Relaxed structures from a DFT study of HF adsorbed on Mo(110), with half a layer of O in threefold hollows (2×1)

They can include metastable forms and reference structures, such as a clean host or a free molecule. Learned potentials proposed many of the starting structures, and made any amorphous part.

A slab (FHMo64O8), relaxed in r2SCAN+rVV10 with the first 32 atoms held:
74
Lattice="10.8912 0 0 -3.6304 10.2683 0 0 0 25" pbc="T T F"
Mo 0.908 1.284 5
Mo 3.63 1.284 5
Mo 6.353 1.284 5
Mo 9.076 1.284 5
Mo 0 3.851 5
Mo 2.723 3.851 5
Mo 5.446 3.851 5
Mo 8.168 3.851 5
Mo -0.908 6.418 5
Mo 1.815 6.418 5
Mo 4.538 6.418 5
Mo 7.261 6.418 5
Mo -1.815 8.985 5
Mo 0.908 8.985 5
Mo 3.63 8.985 5
Mo 6.353 8.985 5
Mo 0 0 7.223
Mo 2.723 0 7.223
Mo 5.446 0 7.223
Mo 8.168 0 7.223
Mo -0.908 2.567 7.223
Mo 1.815 2.567 7.223
Mo 4.538 2.567 7.223
Mo 7.261 2.567 7.223
Mo -1.815 5.134 7.223
Mo 0.908 5.134 7.223
Mo 3.63 5.134 7.223
Mo 6.353 5.134 7.223
Mo -2.723 7.701 7.223
Mo 0 7.701 7.223
Mo 2.723 7.701 7.223
Mo 5.446 7.701 7.223
Mo 3.609 1.299 9.431
Mo 9.057 1.295 9.428
Mo 2.702 3.863 9.428
Mo 8.155 3.87 9.441
Mo 1.797 6.433 9.427
Mo 7.249 6.428 9.434
Mo 0.891 9.006 9.423
Mo 6.334 8.999 9.428
Mo 0.899 1.291 9.486
Mo 6.351 1.293 9.484
Mo -0.011 3.865 9.492
Mo 5.44 3.857 9.483
Mo -0.913 6.425 9.491
Mo 4.533 6.424 9.481
Mo -1.82 8.993 9.482
Mo 3.625 8.992 9.483
Mo 5.332 0.076 11.629
Mo 10.781 0.076 11.633
Mo 4.419 2.64 11.63
Mo 9.873 2.631 11.627
Mo 3.506 5.214 11.629
Mo 2.619 7.784 11.625
Mo 8.062 7.777 11.618
Mo 1.827 2.538 11.701
Mo 7.269 2.525 11.691
Mo 0.93 5.103 11.693
Mo 6.353 5.097 11.686
Mo 8.932 5.177 11.682
Mo 0.025 7.683 11.686
Mo 5.466 7.668 11.695
Mo -0.894 10.237 11.699
Mo 4.558 10.234 11.697
O 1.3 0.912 12.813
O 6.745 0.906 12.808
O 0.386 3.481 12.814
O 5.838 3.475 12.804
O 4.933 6.042 12.804
O -1.417 8.608 12.808
O 4.028 8.612 12.81
O -0.414 6.089 12.865
H -1.332 5.527 13.97
F 8.731 5.011 14.056

A slab (FHMo64O8), relaxed in r2SCAN+rVV10 with the first 32 atoms held:
74
Lattice="10.8912 0 0 -3.6304 10.2683 0 0 0 25" pbc="T T F"
Mo 0.908 1.284 5
Mo 3.63 1.284 5
Mo 6.353 1.284 5
Mo 9.076 1.284 5
Mo 0 3.851 5
Mo 2.723 3.851 5
Mo 5.446 3.851 5
Mo 8.168 3.851 5
Mo -0.908 6.418 5
Mo 1.815 6.418 5
Mo 4.538 6.418 5
Mo 7.261 6.418 5
Mo -1.815 8.985 5
Mo 0.908 8.985 5
Mo 3.63 8.985 5
Mo 6.353 8.985 5
Mo 0 0 7.223
Mo 2.723 0 7.223
Mo 5.446 0 7.223
Mo 8.168 0 7.223
Mo -0.908 2.567 7.223
Mo 1.815 2.567 7.223
Mo 4.538 2.567 7.223
Mo 7.261 2.567 7.223
Mo -1.815 5.134 7.223
Mo 0.908 5.134 7.223
Mo 3.63 5.134 7.223
Mo 6.353 5.134 7.223
Mo -2.723 7.701 7.223
Mo 0 7.701 7.223
Mo 2.723 7.701 7.223
Mo 5.446 7.701 7.223
Mo 3.611 1.294 9.428
Mo 9.054 1.299 9.431
Mo 2.708 3.869 9.441
Mo 8.148 3.864 9.428
Mo 1.803 6.428 9.433
Mo 7.242 6.433 9.427
Mo 0.889 8.999 9.428
Mo 6.337 9.007 9.423
Mo 0.905 1.293 9.484
Mo 6.345 1.292 9.486
Mo -0.006 3.857 9.483
Mo 5.434 3.866 9.491
Mo -0.912 6.424 9.481
Mo 4.533 6.426 9.492
Mo -1.821 8.992 9.483
Mo 3.625 8.993 9.482
Mo 5.335 0.077 11.633
Mo 10.778 0.076 11.629
Mo 4.427 2.631 11.628
Mo 9.864 2.641 11.63
Mo 8.951 5.214 11.629
Mo 2.616 7.778 11.618
Mo 8.064 7.785 11.625
Mo 1.824 2.525 11.691
Mo 7.272 2.538 11.7
Mo 0.907 5.097 11.685
Mo 6.376 5.104 11.693
Mo 3.484 5.176 11.68
Mo 0.02 7.668 11.695
Mo 5.469 7.684 11.685
Mo -0.889 10.234 11.697
Mo 4.552 10.238 11.7
O 1.299 0.906 12.808
O 6.745 0.913 12.813
O 0.393 3.475 12.804
O 5.831 3.482 12.814
O -0.513 6.043 12.804
O -1.417 8.612 12.81
O 4.028 8.608 12.808
O 5.033 6.091 12.865
F 3.286 5.021 14.048
H 4.118 5.537 13.952

A slab (FHMo64O8), relaxed in r2SCAN+rVV10 with the first 32 atoms held:
74
Lattice="10.8912 0 0 -3.6304 10.2683 0 0 0 25" pbc="T T F"
Mo 0.908 1.284 5
Mo 3.63 1.284 5
Mo 6.353 1.284 5
Mo 9.076 1.284 5
Mo 0 3.851 5
Mo 2.723 3.851 5
Mo 5.446 3.851 5
Mo 8.168 3.851 5
Mo -0.908 6.418 5
Mo 1.815 6.418 5
Mo 4.538 6.418 5
Mo 7.261 6.418 5
Mo -1.815 8.985 5
Mo 0.908 8.985 5
Mo 3.63 8.985 5
Mo 6.353 8.985 5
Mo 0 0 7.223
Mo 2.723 0 7.223
Mo 5.446 0 7.223
Mo 8.168 0 7.223
Mo -0.908 2.567 7.223
Mo 1.815 2.567 7.223
Mo 4.538 2.567 7.223
Mo 7.261 2.567 7.223
Mo -1.815 5.134 7.223
Mo 0.908 5.134 7.223
Mo 3.63 5.134 7.223
Mo 6.353 5.134 7.223
Mo -2.723 7.701 7.223
Mo 0 7.701 7.223
Mo 2.723 7.701 7.223
Mo 5.446 7.701 7.223
Mo 3.61 1.298 9.43
Mo 9.059 1.297 9.428
Mo 2.703 3.865 9.428
Mo 8.147 3.866 9.431
Mo 1.797 6.431 9.431
Mo 7.242 6.43 9.436
Mo 0.889 9 9.43
Mo 6.334 9 9.427
Mo 0.902 1.292 9.483
Mo 6.348 1.291 9.484
Mo -0.008 3.86 9.485
Mo 5.441 3.857 9.488
Mo -0.914 6.425 9.488
Mo 4.537 6.423 9.486
Mo -1.822 8.992 9.482
Mo 3.625 8.992 9.483
Mo 5.337 0.081 11.631
Mo 10.783 0.08 11.631
Mo 4.42 2.648 11.631
Mo 9.873 2.649 11.629
Mo 3.521 5.211 11.628
Mo 8.981 5.209 11.634
Mo 2.614 7.784 11.629
Mo 8.061 7.794 11.623
Mo 1.836 2.537 11.699
Mo 7.272 2.534 11.685
Mo 0.933 5.104 11.7
Mo 6.388 5.131 11.717
Mo 0.022 7.672 11.699
Mo 5.462 7.676 11.698
Mo -0.887 10.242 11.699
Mo 4.558 10.241 11.696
O 1.302 0.914 12.811
O 6.755 0.915 12.808
O 0.397 3.481 12.81
O 5.842 3.458 12.848
O -0.507 6.053 12.812
O 4.921 6.055 12.808
O -1.415 8.617 12.807
O 4.028 8.62 12.809
H 6.632 4.303 14.114
F 7.245 5.025 14.211

A slab (FHMo64O8), relaxed in r2SCAN+rVV10 with the first 32 atoms held:
74
Lattice="10.8912 0 0 -3.6304 10.2683 0 0 0 25" pbc="T T F"
Mo 0.908 1.284 5
Mo 3.63 1.284 5
Mo 6.353 1.284 5
Mo 9.076 1.284 5
Mo 0 3.851 5
Mo 2.723 3.851 5
Mo 5.446 3.851 5
Mo 8.168 3.851 5
Mo -0.908 6.418 5
Mo 1.815 6.418 5
Mo 4.538 6.418 5
Mo 7.261 6.418 5
Mo -1.815 8.985 5
Mo 0.908 8.985 5
Mo 3.63 8.985 5
Mo 6.353 8.985 5
Mo 0 0 7.223
Mo 2.723 0 7.223
Mo 5.446 0 7.223
Mo 8.168 0 7.223
Mo -0.908 2.567 7.223
Mo 1.815 2.567 7.223
Mo 4.538 2.567 7.223
Mo 7.261 2.567 7.223
Mo -1.815 5.134 7.223
Mo 0.908 5.134 7.223
Mo 3.63 5.134 7.223
Mo 6.353 5.134 7.223
Mo -2.723 7.701 7.223
Mo 0 7.701 7.223
Mo 2.723 7.701 7.223
Mo 5.446 7.701 7.223
Mo 3.617 1.3 9.438
Mo 9.055 1.3 9.421
Mo 2.704 3.861 9.434
Mo 8.15 3.868 9.424
Mo 1.807 6.436 9.447
Mo 7.238 6.433 9.423
Mo 0.891 8.998 9.425
Mo 6.34 9.008 9.426
Mo 0.902 1.292 9.482
Mo 6.351 1.29 9.483
Mo -0.01 3.85 9.471
Mo 5.435 3.864 9.489
Mo -0.912 6.426 9.47
Mo 4.523 6.426 9.518
Mo -1.822 8.995 9.479
Mo 3.622 8.997 9.485
Mo 5.347 0.032 11.63
Mo 10.78 0.098 11.631
Mo 9.877 2.649 11.616
Mo 4.426 2.697 11.64
Mo 8.951 5.242 11.616
Mo 8.048 7.781 11.64
Mo 1.818 2.537 11.694
Mo 7.278 2.532 11.694
Mo 0.888 5.106 11.676
Mo 3.512 5.137 11.66
Mo 6.4 5.101 11.692
Mo -0.031 7.695 11.664
Mo 5.465 7.697 11.675
Mo 2.576 7.813 11.667
Mo 4.554 10.235 11.691
Mo -0.883 10.251 11.698
O 1.302 0.914 12.81
O 6.739 0.907 12.8
O 0.395 3.465 12.817
O 5.88 3.481 12.828
O -0.51 6.06 12.795
O -1.44 8.632 12.812
O 4.088 8.622 12.835
O 5.028 6.034 12.984
F 2.416 6.067 13.197
H 4.901 6.079 13.94

A slab (FHMo64O8), relaxed in rev-vdW-DF2 with the first 32 atoms held:
74
Lattice="10.9054 0 0 -3.6351 10.2817 0 0 0 25.0325" pbc="T T F"
Mo 0.909 1.286 5.006
Mo 3.635 1.286 5.006
Mo 6.361 1.286 5.006
Mo 9.088 1.286 5.006
Mo 0 3.856 5.006
Mo 2.727 3.856 5.006
Mo 5.453 3.856 5.006
Mo 8.179 3.856 5.006
Mo -0.909 6.426 5.006
Mo 1.817 6.426 5.006
Mo 4.544 6.426 5.006
Mo 7.27 6.426 5.006
Mo -1.817 8.997 5.006
Mo 0.909 8.997 5.006
Mo 3.635 8.997 5.006
Mo 6.361 8.997 5.006
Mo 0 0 7.232
Mo 2.727 0 7.232
Mo 5.453 0 7.232
Mo 8.179 0 7.232
Mo -0.909 2.57 7.232
Mo 1.817 2.57 7.232
Mo 4.544 2.57 7.232
Mo 7.27 2.57 7.232
Mo -1.817 5.141 7.232
Mo 0.909 5.141 7.232
Mo 3.635 5.141 7.232
Mo 6.361 5.141 7.232
Mo -2.727 7.711 7.232
Mo 0 7.711 7.232
Mo 2.727 7.711 7.232
Mo 5.453 7.711 7.232
Mo 3.614 1.297 9.439
Mo 9.065 1.302 9.441
Mo 8.157 3.869 9.438
Mo 1.804 6.437 9.444
Mo 7.25 6.443 9.438
Mo 0.889 9.011 9.439
Mo 6.343 9.018 9.434
Mo 0.905 1.295 9.496
Mo 6.352 1.293 9.498
Mo -0.007 3.862 9.495
Mo 2.711 3.875 9.452
Mo 5.44 3.871 9.503
Mo -0.915 6.433 9.493
Mo 4.537 6.433 9.505
Mo -1.824 9.004 9.495
Mo 3.629 9.005 9.494
Mo 5.339 0.084 11.648
Mo 10.789 0.083 11.644
Mo 4.43 2.641 11.643
Mo 9.874 2.651 11.644
Mo 8.961 5.227 11.644
Mo 2.618 7.794 11.633
Mo 8.071 7.802 11.64
Mo 1.819 2.537 11.703
Mo 7.274 2.548 11.709
Mo 0.9 5.111 11.695
Mo 6.377 5.117 11.704
Mo 3.49 5.193 11.693
Mo 0.013 7.686 11.704
Mo 5.469 7.7 11.697
Mo -0.897 10.255 11.707
Mo 4.551 10.258 11.709
O 1.304 0.912 12.832
O 6.76 0.918 12.836
O 0.395 3.484 12.827
O 5.844 3.49 12.837
O -0.511 6.056 12.828
O -1.415 8.627 12.833
O 4.037 8.625 12.832
O 5.039 6.101 12.888
H 4.106 5.574 14.008
F 3.259 5.07 14.12

A slab (FHMo64O8), relaxed in vdW-DF2 with the first 32 atoms held:
74
Lattice="11.1831 0 0 -3.7277 10.5435 0 0 0 25.67" pbc="T T F"
Mo 0.932 1.318 5.134
Mo 3.727 1.318 5.134
Mo 6.523 1.318 5.134
Mo 9.319 1.318 5.134
Mo 0 3.954 5.134
Mo 2.796 3.954 5.134
Mo 5.592 3.954 5.134
Mo 8.387 3.954 5.134
Mo -0.932 6.59 5.134
Mo 1.864 6.59 5.134
Mo 4.66 6.59 5.134
Mo 7.456 6.59 5.134
Mo -1.864 9.226 5.134
Mo 0.932 9.226 5.134
Mo 3.727 9.226 5.134
Mo 6.523 9.226 5.134
Mo 0 0 7.417
Mo 2.796 0 7.417
Mo 5.592 0 7.417
Mo 8.387 0 7.417
Mo -0.932 2.636 7.417
Mo 1.864 2.636 7.417
Mo 4.66 2.636 7.417
Mo 7.456 2.636 7.417
Mo -1.864 5.272 7.417
Mo 0.932 5.272 7.417
Mo 3.727 5.272 7.417
Mo 6.523 5.272 7.417
Mo -2.796 7.907 7.417
Mo 0 7.907 7.417
Mo 2.796 7.907 7.417
Mo 5.592 7.907 7.417
Mo 0.932 1.328 9.739
Mo 3.706 1.333 9.681
Mo 6.519 1.326 9.741
Mo 9.297 1.335 9.683
Mo -0.002 3.961 9.738
Mo 2.778 3.974 9.691
Mo 5.586 3.966 9.744
Mo 8.366 3.969 9.68
Mo -0.935 6.597 9.737
Mo 1.847 6.605 9.684
Mo 4.655 6.596 9.749
Mo 7.435 6.607 9.68
Mo -1.867 9.233 9.738
Mo 0.911 9.242 9.681
Mo 3.725 9.234 9.738
Mo 6.504 9.247 9.677
Mo 5.46 0.085 11.946
Mo 11.05 0.082 11.943
Mo 4.528 2.711 11.943
Mo 10.113 2.716 11.943
Mo 9.178 5.356 11.942
Mo 2.667 7.993 11.936
Mo 8.26 7.997 11.94
Mo 1.89 2.591 12.01
Mo 7.483 2.598 12.014
Mo 0.95 5.228 12.004
Mo 6.558 5.235 12.008
Mo 3.573 5.337 11.97
Mo 0.033 7.868 12.01
Mo 5.628 7.878 12.006
Mo -0.9 10.503 12.012
Mo 4.689 10.504 12.014
O 1.335 0.923 13.128
O 6.93 0.928 13.133
O 0.403 3.561 13.124
O 5.994 3.567 13.133
O -0.526 6.197 13.124
O -1.454 8.834 13.13
O 4.137 8.831 13.132
O 5.133 6.226 13.169
H 4.178 5.684 14.552
F 3.353 5.215 14.705

A slab (FHMo64O8), relaxed in RPBE with the first 32 atoms held:
74
Lattice="10.9969 0 0 -3.6656 10.3679 0 0 0 25.2425" pbc="T T F"
Mo 0.917 1.297 5.048
Mo 3.665 1.297 5.048
Mo 6.415 1.297 5.048
Mo 9.164 1.297 5.048
Mo 0 3.888 5.048
Mo 2.749 3.888 5.048
Mo 5.499 3.888 5.048
Mo 8.247 3.888 5.048
Mo -0.917 6.48 5.048
Mo 1.833 6.48 5.048
Mo 4.582 6.48 5.048
Mo 7.331 6.48 5.048
Mo -1.833 9.072 5.048
Mo 0.917 9.072 5.048
Mo 3.665 9.072 5.048
Mo 6.415 9.072 5.048
Mo 0 0 7.293
Mo 2.749 0 7.293
Mo 5.499 0 7.293
Mo 8.247 0 7.293
Mo -0.917 2.592 7.293
Mo 1.833 2.592 7.293
Mo 4.582 2.592 7.293
Mo 7.331 2.592 7.293
Mo -1.833 5.184 7.293
Mo 0.917 5.184 7.293
Mo 3.665 5.184 7.293
Mo 6.415 5.184 7.293
Mo -2.749 7.776 7.293
Mo 0 7.776 7.293
Mo 2.749 7.776 7.293
Mo 5.499 7.776 7.293
Mo 3.645 1.312 9.523
Mo 9.143 1.311 9.522
Mo 2.729 3.903 9.523
Mo 8.227 3.904 9.522
Mo 1.812 6.496 9.521
Mo 7.31 6.496 9.523
Mo 0.896 9.088 9.522
Mo 6.395 9.088 9.521
Mo 0.911 1.304 9.577
Mo 6.409 1.304 9.577
Mo -0.006 3.896 9.577
Mo 5.492 3.897 9.579
Mo -0.922 6.488 9.576
Mo 4.577 6.488 9.58
Mo -1.839 9.08 9.577
Mo 3.659 9.08 9.577
Mo 5.387 0.089 11.738
Mo 10.885 0.086 11.738
Mo 4.471 2.678 11.74
Mo 9.969 2.679 11.738
Mo 3.548 5.273 11.735
Mo 9.05 5.272 11.738
Mo 2.638 7.861 11.739
Mo 8.136 7.864 11.741
Mo 1.845 2.563 11.808
Mo 7.343 2.565 11.806
Mo 0.93 5.155 11.807
Mo 6.426 5.157 11.808
Mo 0.011 7.748 11.805
Mo 5.511 7.75 11.805
Mo -0.904 10.34 11.806
Mo 4.594 10.339 11.807
O 1.322 0.921 12.937
O 6.824 0.922 12.936
O 0.405 3.512 12.937
O 5.905 3.513 12.938
O -0.509 6.104 12.936
O -1.426 8.697 12.938
O 4.075 8.697 12.938
O 4.996 6.102 12.97
H 4.774 6.113 14.783
F 4.613 6.096 15.713

A slab (FHMo64O8), relaxed in rev-vdW-DF2 with the first 32 atoms held:
74
Lattice="10.9054 0 0 -3.6351 10.2817 0 0 0 25.0325" pbc="T T F"
Mo 0.909 1.286 5.006
Mo 3.635 1.286 5.006
Mo 6.361 1.286 5.006
Mo 9.088 1.286 5.006
Mo 0 3.856 5.006
Mo 2.727 3.856 5.006
Mo 5.453 3.856 5.006
Mo 8.179 3.856 5.006
Mo -0.909 6.426 5.006
Mo 1.817 6.426 5.006
Mo 4.544 6.426 5.006
Mo 7.27 6.426 5.006
Mo -1.817 8.997 5.006
Mo 0.909 8.997 5.006
Mo 3.635 8.997 5.006
Mo 6.361 8.997 5.006
Mo 0 0 7.232
Mo 2.727 0 7.232
Mo 5.453 0 7.232
Mo 8.179 0 7.232
Mo -0.909 2.57 7.232
Mo 1.817 2.57 7.232
Mo 4.544 2.57 7.232
Mo 7.27 2.57 7.232
Mo -1.817 5.141 7.232
Mo 0.909 5.141 7.232
Mo 3.635 5.141 7.232
Mo 6.361 5.141 7.232
Mo -2.727 7.711 7.232
Mo 0 7.711 7.232
Mo 2.727 7.711 7.232
Mo 5.453 7.711 7.232
Mo 9.064 1.3 9.43
Mo 8.157 3.875 9.433
Mo 7.247 6.443 9.434
Mo 0.895 9.011 9.449
Mo 6.338 9.016 9.438
Mo 0.894 1.289 9.486
Mo 3.62 1.302 9.454
Mo 6.353 1.293 9.499
Mo -0.019 3.862 9.472
Mo 2.701 3.862 9.457
Mo 5.454 3.86 9.493
Mo -0.919 6.43 9.491
Mo 1.806 6.44 9.467
Mo 4.528 6.438 9.515
Mo -1.83 9.01 9.493
Mo 3.617 9.009 9.487
Mo 10.789 0.129 11.644
Mo 9.888 2.69 11.619
Mo 8.968 5.261 11.636
Mo 2.722 0.009 11.71
Mo 5.341 0.051 11.655
Mo 1.784 2.562 11.711
Mo 7.28 2.551 11.696
Mo 4.462 2.658 11.678
Mo 6.391 5.126 11.691
Mo 0.886 5.16 11.734
Mo 3.538 5.157 11.65
Mo -0.07 7.747 11.669
Mo 5.445 7.702 11.664
Mo 2.568 7.775 11.721
Mo 8.04 7.818 11.654
Mo 4.542 10.244 11.693
O 1.288 0.913 12.85
O 6.769 0.914 12.819
H 3.224 3.452 12.827
O 5.925 3.501 12.847
O -0.54 6.111 12.832
O 4.1 8.629 12.845
O -1.457 8.666 12.839
O 0.386 3.493 12.851
O 2.313 6.104 12.897
F 5.123 6.061 13.109

A slab (FHMo64O8), relaxed in vdW-DF2 with the first 32 atoms held:
74
Lattice="11.1831 0 0 -3.7277 10.5435 0 0 0 25.67" pbc="T T F"
Mo 0.932 1.318 5.134
Mo 3.727 1.318 5.134
Mo 6.523 1.318 5.134
Mo 9.319 1.318 5.134
Mo 0 3.954 5.134
Mo 2.796 3.954 5.134
Mo 5.592 3.954 5.134
Mo 8.387 3.954 5.134
Mo -0.932 6.59 5.134
Mo 1.864 6.59 5.134
Mo 4.66 6.59 5.134
Mo 7.456 6.59 5.134
Mo -1.864 9.226 5.134
Mo 0.932 9.226 5.134
Mo 3.727 9.226 5.134
Mo 6.523 9.226 5.134
Mo 0 0 7.417
Mo 2.796 0 7.417
Mo 5.592 0 7.417
Mo 8.387 0 7.417
Mo -0.932 2.636 7.417
Mo 1.864 2.636 7.417
Mo 4.66 2.636 7.417
Mo 7.456 2.636 7.417
Mo -1.864 5.272 7.417
Mo 0.932 5.272 7.417
Mo 3.727 5.272 7.417
Mo 6.523 5.272 7.417
Mo -2.796 7.907 7.417
Mo 0 7.907 7.417
Mo 2.796 7.907 7.417
Mo 5.592 7.907 7.417
Mo 0.918 1.321 9.728
Mo 3.716 1.337 9.701
Mo 6.515 1.327 9.743
Mo 9.294 1.332 9.666
Mo -0.018 3.96 9.713
Mo 2.77 3.958 9.695
Mo 5.595 3.96 9.737
Mo 8.363 3.974 9.671
Mo -0.94 6.593 9.732
Mo 1.852 6.606 9.708
Mo 7.434 6.609 9.674
Mo -1.874 9.24 9.735
Mo 0.916 9.242 9.687
Mo 3.71 9.238 9.732
Mo 6.499 9.246 9.678
Mo 4.646 6.601 9.773
Mo 11.049 0.136 11.939
Mo 10.125 2.752 11.91
Mo 3.604 5.249 11.941
Mo 9.182 5.394 11.931
Mo 2.811 -0.001 12.013
Mo 5.471 0.039 11.961
Mo 1.845 2.615 12.013
Mo 7.48 2.606 11.995
Mo 4.563 2.735 11.987
Mo 6.578 5.249 11.993
Mo 0.92 5.276 12.038
Mo -0.06 7.938 11.965
Mo 5.614 7.895 11.972
Mo 2.603 7.986 12.017
Mo 8.229 8.017 11.955
Mo 4.678 10.498 11.994
O 1.316 0.923 13.146
O 6.934 0.928 13.116
O 0.385 3.573 13.143
O -0.562 6.259 13.128
O 4.214 8.845 13.139
O -1.497 8.877 13.138
H 3.318 3.497 13.165
O 6.091 3.585 13.151
O 2.382 6.26 13.197
F 5.257 6.218 13.416

A slab (FHMo64O8), relaxed in RPBE with the first 32 atoms held:
74
Lattice="10.9969 0 0 -3.6656 10.3679 0 0 0 25.2425" pbc="T T F"
Mo 0.917 1.297 5.048
Mo 3.665 1.297 5.048
Mo 6.415 1.297 5.048
Mo 9.164 1.297 5.048
Mo 0 3.888 5.048
Mo 2.749 3.888 5.048
Mo 5.499 3.888 5.048
Mo 8.247 3.888 5.048
Mo -0.917 6.48 5.048
Mo 1.833 6.48 5.048
Mo 4.582 6.48 5.048
Mo 7.331 6.48 5.048
Mo -1.833 9.072 5.048
Mo 0.917 9.072 5.048
Mo 3.665 9.072 5.048
Mo 6.415 9.072 5.048
Mo 0 0 7.293
Mo 2.749 0 7.293
Mo 5.499 0 7.293
Mo 8.247 0 7.293
Mo -0.917 2.592 7.293
Mo 1.833 2.592 7.293
Mo 4.582 2.592 7.293
Mo 7.331 2.592 7.293
Mo -1.833 5.184 7.293
Mo 0.917 5.184 7.293
Mo 3.665 5.184 7.293
Mo 6.415 5.184 7.293
Mo -2.749 7.776 7.293
Mo 0 7.776 7.293
Mo 2.749 7.776 7.293
Mo 5.499 7.776 7.293
Mo 3.651 1.313 9.536
Mo 9.139 1.312 9.509
Mo 2.725 3.894 9.54
Mo 8.225 3.908 9.513
Mo 1.821 6.495 9.546
Mo 7.308 6.498 9.514
Mo 0.905 9.085 9.531
Mo 6.392 9.093 9.52
Mo 0.902 1.301 9.566
Mo 6.407 1.303 9.578
Mo -0.019 3.895 9.551
Mo 5.501 3.893 9.574
Mo -0.926 6.484 9.569
Mo 4.568 6.492 9.603
Mo -1.845 9.086 9.573
Mo 3.65 9.084 9.568
Mo 5.391 0.044 11.746
Mo 10.883 0.14 11.736
Mo 9.974 2.711 11.708
Mo 3.554 5.188 11.739
Mo 9.043 5.31 11.726
Mo 8.117 7.886 11.744
Mo 2.748 0 11.809
Mo 1.795 2.571 11.811
Mo 7.338 2.569 11.792
Mo 4.499 2.684 11.774
Mo 0.892 5.195 11.834
Mo 6.452 5.168 11.794
Mo -0.067 7.805 11.767
Mo 2.597 7.829 11.816
Mo 5.501 7.77 11.764
Mo 4.581 10.327 11.789
O 6.826 0.915 12.924
H 3.255 3.47 12.913
O -0.543 6.152 12.938
O -1.462 8.729 12.945
O 1.304 0.906 12.96
O 0.39 3.509 12.959
O 5.982 3.527 12.955
O 2.343 6.144 13.004
O 4.145 8.702 12.95
F 5.242 6.141 13.257
